Relaxed structures: Pnma Na2S5(011) on Pna21 CdP2(100)

1 cell of Na2S5(011) on 4 of CdP2(100), with [100] along [01-1]; the film is strained by +0.0% and −4.8% in the plane and +2.1% along its normal. The learned potential PET-MAD placed the film on the substrate, for up to three pairs of terminations. DFT then relaxed up to 6 Å on each side of the interface, with the rest of the substrate held and the rest of the film rigid, and the same atoms of each slab alone.

The interface (32 Cd, 32 Na, 64 P and 80 S atoms), relaxed in r2SCAN+rVV10:
208
Lattice="5.1701 5.4024 0 -10.3401 10.8047 0 0 0 56" pbc="T T F"
P -0.648 2.498 7.083
P -5.818 7.901 7.083
P -0.648 7.901 7.083
P -5.818 13.303 7.083
Cd -2.375 6.047 7.368
Cd 2.795 6.047 7.368
Cd -7.545 11.449 7.368
Cd -2.375 11.449 7.368
P -1.759 3.843 8.376
P 3.411 3.843 8.376
P -6.929 9.245 8.376
P -1.759 9.245 8.376
P 0.71 1.497 8.527
P -4.46 6.899 8.527
P 0.71 6.899 8.527
P -4.46 12.302 8.527
P 1.788 3.017 9.634
P -3.382 8.42 9.634
P 1.788 8.42 9.634
P -3.382 13.822 9.634
Cd 0.014 4.845 9.974
Cd -5.156 10.248 9.974
Cd 0.014 10.248 9.974
Cd -5.156 15.65 9.974
Cd -2.582 7.562 11.867
Cd 2.588 7.562 11.867
Cd -7.752 12.965 11.867
Cd -2.582 12.965 11.867
P -0.795 5.72 12.202
P 4.375 5.72 12.202
P -5.965 11.122 12.202
P -0.795 11.122 12.202
P -1.813 4.176 13.326
P 3.357 4.176 13.326
P -6.983 9.579 13.326
P -1.813 9.579 13.326
P 0.772 1.226 13.45
P -4.398 6.628 13.45
P 0.772 6.628 13.45
P -4.398 12.031 13.45
P -3.38 5.085 14.574
P 1.79 5.085 14.574
P -8.55 10.487 14.574
P -3.38 10.487 14.574
Cd 0.003 3.242 14.909
Cd -5.167 8.645 14.909
Cd 0.003 8.645 14.909
Cd -5.167 14.047 14.909
Cd -2.582 5.944 16.827
Cd 2.588 5.943 16.827
Cd -7.752 11.346 16.827
Cd -2.582 11.346 16.827
P -0.795 2.384 17.162
P -5.965 7.786 17.162
P -0.795 7.786 17.162
P -5.965 13.188 17.162
P -1.813 3.927 18.286
P 3.357 3.927 18.286
P -6.983 9.33 18.286
P -1.813 9.33 18.286
P 0.772 1.475 18.41
P -4.398 6.878 18.41
P 0.772 6.877 18.41
P -4.398 12.28 18.41
P 1.79 3.019 19.534
P -3.38 8.421 19.534
P 1.79 8.421 19.534
P -3.38 13.823 19.534
Cd 0.003 4.861 19.869
Cd -5.167 10.264 19.869
Cd 0.003 10.264 19.869
Cd -5.167 15.666 19.869
Cd 2.569 7.462 21.75
Cd -2.585 7.597 21.786
Cd -7.698 12.996 21.786
Cd -2.631 13.01 21.843
P 4.311 5.609 22.137
P -0.833 5.717 22.071
P -0.864 11.108 22.113
P -5.918 11.162 22.135
P 0.769 1.184 23.249
P -1.918 4.191 23.154
P -4.422 6.633 23.307
P -1.906 9.616 23.307
P -7.055 9.68 23.253
P 3.337 4.131 23.407
P 0.773 6.527 23.351
P -4.388 12.056 23.474
Cd 0.103 3.285 24.425
P -3.303 5.237 24.516
Cd 0.185 8.711 24.453
Cd -5.044 8.783 24.53
P -8.441 10.757 24.606
P 1.813 5.166 24.682
P -3.297 10.64 24.72
Cd -4.963 14.191 24.855
S -1.598 2.213 26.729
S -6.277 7.523 26.72
S 1.453 7.46 26.882
S -7.47 9.197 27.13
Na -3.094 5.605 27.207
S -4.207 13.936 27.449
S 4.306 5.864 27.508
S -5.025 7.281 28.359
S 1.08 8.789 28.45
Na -3.689 11.626 28.836
S -6.446 12.015 29.176
S -1.617 6.362 29.369
Na -1.482 3.302 29.454
S 3.815 5.874 29.533
Na 1.096 6.136 29.578
Na -9.087 11.817 29.597
Na -1.277 9.111 29.717
Na -6.346 9.338 29.828
S -6.187 6.499 29.881
S -5.622 13.075 30.741
S 1.062 3.553 30.784
S -3.752 9.382 30.824
S -2.651 5.493 30.934
S -0.457 3.327 32.169
Na 3.267 4.32 32.239
S 1.387 7.758 32.158
S -7.891 8.955 32.174
S -3.513 10.935 32.171
Na -4.611 7.067 32.257
S -0.483 8.614 32.426
S -8.643 10.87 32.384
S -5.372 11.796 32.361
S -1.285 5.196 32.461
S 1.657 6.377 33.674
S -6.472 8.648 33.666
S -0.27 10.205 33.73
S -10.169 10.728 33.765
S 2.565 2.879 34.679
S -3.133 7.731 34.686
Na -4.964 13.441 34.73
Na -2.885 4.791 34.771
Na -0.12 2.424 35.006
Na -2.709 10.523 35.001
Na -7.704 10.861 35.236
S 2.363 7.381 35.331
Na -0.446 7.608 35.277
S -7.449 7.911 35.324
S -0.406 4.929 36.238
S 3.291 3.878 36.332
S -4.115 6.992 36.342
S -5.15 10.835 36.275
S -1.938 4.745 37.597
S -0.052 9.268 37.617
S -9.282 10.47 37.615
S -4.919 12.392 37.596
Na 1.76 5.865 37.722
Na -6.003 8.562 37.725
S -2.723 6.657 37.837
S -6.775 13.273 37.833
S 0.285 1.583 37.852
S -1.914 10.13 37.851
S 0.237 7.861 39.117
S -7.892 10.132 39.109
S -1.249 1.407 39.208
S -1.69 11.688 39.173
S 1.145 4.363 40.122
S -4.553 9.214 40.129
Na -4.305 6.275 40.214
Na -6.384 14.925 40.172
Na -1.54 3.907 40.448
Na -4.129 12.006 40.444
Na 1.216 1.54 40.679
Na -1.866 9.092 40.72
S 0.943 8.865 40.774
S -8.869 9.395 40.767
S -1.826 6.412 41.681
S -6.57 12.319 41.718
S 1.871 5.362 41.775
S -5.535 8.476 41.785
S -0.375 1.179 43.029
S -3.352 6.256 43.049
S -6.341 13.9 43.025
S -1.443 10.76 43.06
Na 0.366 7.331 43.232
Na -7.439 10.053 43.172
S -3.34 11.561 43.237
S -1.19 3.055 43.322
S 2.136 3.955 43.278
S -4.155 8.158 43.297
S -9.275 11.68 44.509
S -1.159 9.414 44.607
S -3.172 13.136 44.556
S -2.618 2.83 44.794
S -6.108 10.71 45.65
Na 2.632 5.482 45.701
S -0.222 5.78 45.676
Na -5.837 7.877 45.7
Na -2.945 5.426 45.761
Na -5.606 13.49 45.832
Na -3.4 10.607 46.04
S -10.153 10.857 46.163
Na -0.081 2.912 46.274
S -0.506 10.485 46.264
S -3.362 7.902 47
S 2.481 3.059 47.33
S 0.598 6.737 47.308
S -6.955 10.04 47.42
Na -1.147 8.666 48.179
S -4.66 7.891 48.62
S 2.624 4.539 48.729
S -5.438 9.804 48.788
S 0.779 5.401 48.909

The strained slab of Pnma Na2S5(011) alone (32 Na and 80 S atoms), relaxed in r2SCAN+rVV10:
112
Lattice="5.1701 5.4024 0 -10.3401 10.8047 0 0 0 35.84" pbc="T T F"
S -6.529 7.543 6.741
S 2.916 6.278 6.907
S 1.026 7.094 7.02
S -7.343 9.394 6.981
Na -3.362 5.406 7.402
S -5.112 7.31 8.27
S 3.128 4.838 8.354
S 1.075 8.517 8.542
S -8.763 9.243 8.461
Na -3.62 11.999 9.332
S -1.715 6.171 9.451
S -6.404 12.178 9.484
Na -1.504 3.136 9.612
Na -9.066 11.619 9.82
S -6.015 6.412 9.911
Na -1.286 8.998 9.873
Na -6.354 9.396 9.924
Na 0.987 6.009 10.015
S 3.75 5.799 10.093
S 0.983 3.365 11.015
S -3.758 9.358 10.985
S -2.736 5.384 11.078
S -5.637 13.127 11.132
S -3.481 10.9 12.341
S -0.536 3.239 12.402
Na -4.614 7.063 12.427
S 1.356 7.732 12.373
S -7.87 8.935 12.377
Na 3.184 4.32 12.48
S -1.335 5.134 12.595
S -0.51 8.587 12.65
S -8.626 10.846 12.614
S -5.343 11.734 12.645
S 1.656 6.353 13.886
S -6.472 8.624 13.878
S -0.27 10.181 13.942
S -10.169 10.704 13.978
S 2.565 2.856 14.891
S -3.133 7.707 14.898
Na -4.964 13.417 14.942
Na -2.885 4.767 14.983
Na -0.121 2.4 15.218
Na -2.709 10.499 15.214
Na -7.704 10.837 15.449
S 2.363 7.358 15.544
Na -0.446 7.584 15.489
S -7.449 7.887 15.537
S 3.29 3.854 16.544
S -0.407 4.905 16.45
S -5.15 10.812 16.487
S -4.115 6.968 16.555
S -1.938 4.721 17.809
S -0.052 9.245 17.829
S -9.283 10.447 17.828
S -4.92 12.368 17.809
Na 1.76 5.841 17.935
Na -6.003 8.538 17.938
S -2.723 6.633 18.05
S -6.775 13.249 18.045
S 0.284 1.56 18.064
S -1.914 10.107 18.064
S 0.236 7.837 19.329
S -7.892 10.108 19.321
S -1.249 1.383 19.421
S -1.69 11.665 19.385
S 1.145 4.339 20.334
S -4.553 9.191 20.341
Na -4.305 6.251 20.426
Na -6.384 14.901 20.385
Na -1.541 3.884 20.661
Na -4.129 11.983 20.656
Na 1.216 1.516 20.892
Na -1.866 9.068 20.932
S 0.943 8.841 20.987
S -8.869 9.371 20.979
S -1.827 6.389 21.893
S -6.57 12.295 21.93
S 1.87 5.338 21.987
S -5.535 8.452 21.997
S -0.376 1.155 23.242
S -6.341 13.877 23.237
S -3.352 6.232 23.262
S -1.443 10.736 23.273
Na 0.366 7.307 23.444
Na -7.439 10.03 23.384
S -3.34 11.537 23.45
S -1.19 3.031 23.535
S 2.136 3.931 23.491
S -4.155 8.134 23.509
S -9.276 11.656 24.721
S -1.159 9.39 24.819
S -3.172 13.113 24.768
S -2.618 2.807 25.007
Na 2.632 5.458 25.913
S -0.222 5.756 25.889
Na -5.838 7.853 25.913
S -6.108 10.686 25.862
Na -2.945 5.402 25.973
Na -5.606 13.466 26.045
Na -3.4 10.584 26.252
S -10.153 10.834 26.375
Na -0.081 2.888 26.486
S -0.506 10.461 26.476
S -3.362 7.878 27.212
S 2.48 3.036 27.542
S 0.598 6.713 27.521
S -6.955 10.016 27.633
Na -1.147 8.643 28.392
S -4.661 7.867 28.833
S 2.624 4.516 28.941
S -5.438 9.78 29.001
S 0.779 5.377 29.121
